Relaxed point defects in BeSiAs2 (Pmc21)

Each is one defect in a periodic cell, named by the atoms that it adds and removes. Nearby atoms may have rearranged, and its site needn't be the most stable one. Unless it was free, the lattice is the bulk crystal's, which may come from another functional.

One Si vacancy (As32Be16Si15), relaxed in r2SCAN:
63
Lattice="-7.4941 6.5027 6.2073 -7.4941 6.5027 -6.2073 -7.4941 -6.5027 -6.2073" pbc="T T T"
As -14.954 2.287 -10.166
As -13.113 -1.157 -10.047
Be -11.259 -2.177 -9.322
Si -13.113 1.071 -9.303
As -11.241 -2.252 -7.05
As -18.738 4.243 -7.042
As -14.976 4.276 -7.011
As -11.25 4.277 -7.012
As -13.113 1.17 -6.936
As -9.364 1.176 -6.936
Si -13.113 -1.067 -6.209
Si -9.359 -1.069 -6.234
Be -14.984 2.146 -6.208
Be -11.242 2.146 -6.208
Be -7.482 2.128 -6.18
Si -20.607 5.441 -6.212
Si -16.877 5.453 -6.208
Si -13.113 5.511 -6.193
Si -9.349 5.453 -6.208
As -18.767 8.79 -3.958
As -9.34 -1.125 -3.856
As -7.404 2.188 -3.915
As -14.993 2.262 -3.948
As -11.233 2.261 -3.948
As -14.993 8.767 -3.945
As -11.233 8.766 -3.945
As -13.114 -1.152 -3.834
As -13.113 5.348 -3.836
As -16.889 5.354 -3.84
As -9.338 5.353 -3.84
Be -11.228 -2.137 -3.101
Si -5.617 0.708 -3.096
Si -13.113 1.086 -3.108
Si -9.334 1.111 -3.117
Be -7.473 4.325 -3.115
Be -14.997 4.382 -3.138
Be -11.229 4.382 -3.138
Si -16.869 7.595 -3.102
Si -13.113 7.581 -3.106
Si -9.358 7.594 -3.102
Be -7.635 -2.203 -3.002
As -14.995 4.25 -0.892
As -11.231 4.25 -0.892
As -7.491 4.251 -0.842
As -14.982 10.746 -0.834
As -13.113 1.173 -0.736
As -9.367 1.178 -0.74
As -5.619 1.213 -0.743
As -1.87 1.178 -0.74
As -13.113 7.657 -0.742
As -9.368 7.679 -0.728
Be -7.49 2.143 0.002
Be -3.747 2.143 0.002
Be -14.986 2.163 -0.025
Be -11.24 2.163 -0.025
Si -9.373 5.434 -0.026
Be -11.25 8.631 0.027
As -13.113 5.404 0.24
As -11.327 8.692 2.292
As -9.393 5.377 2.352
Be -7.506 4.366 3.106
Si -9.398 7.614 3.09
Be -11.102 4.304 3.204
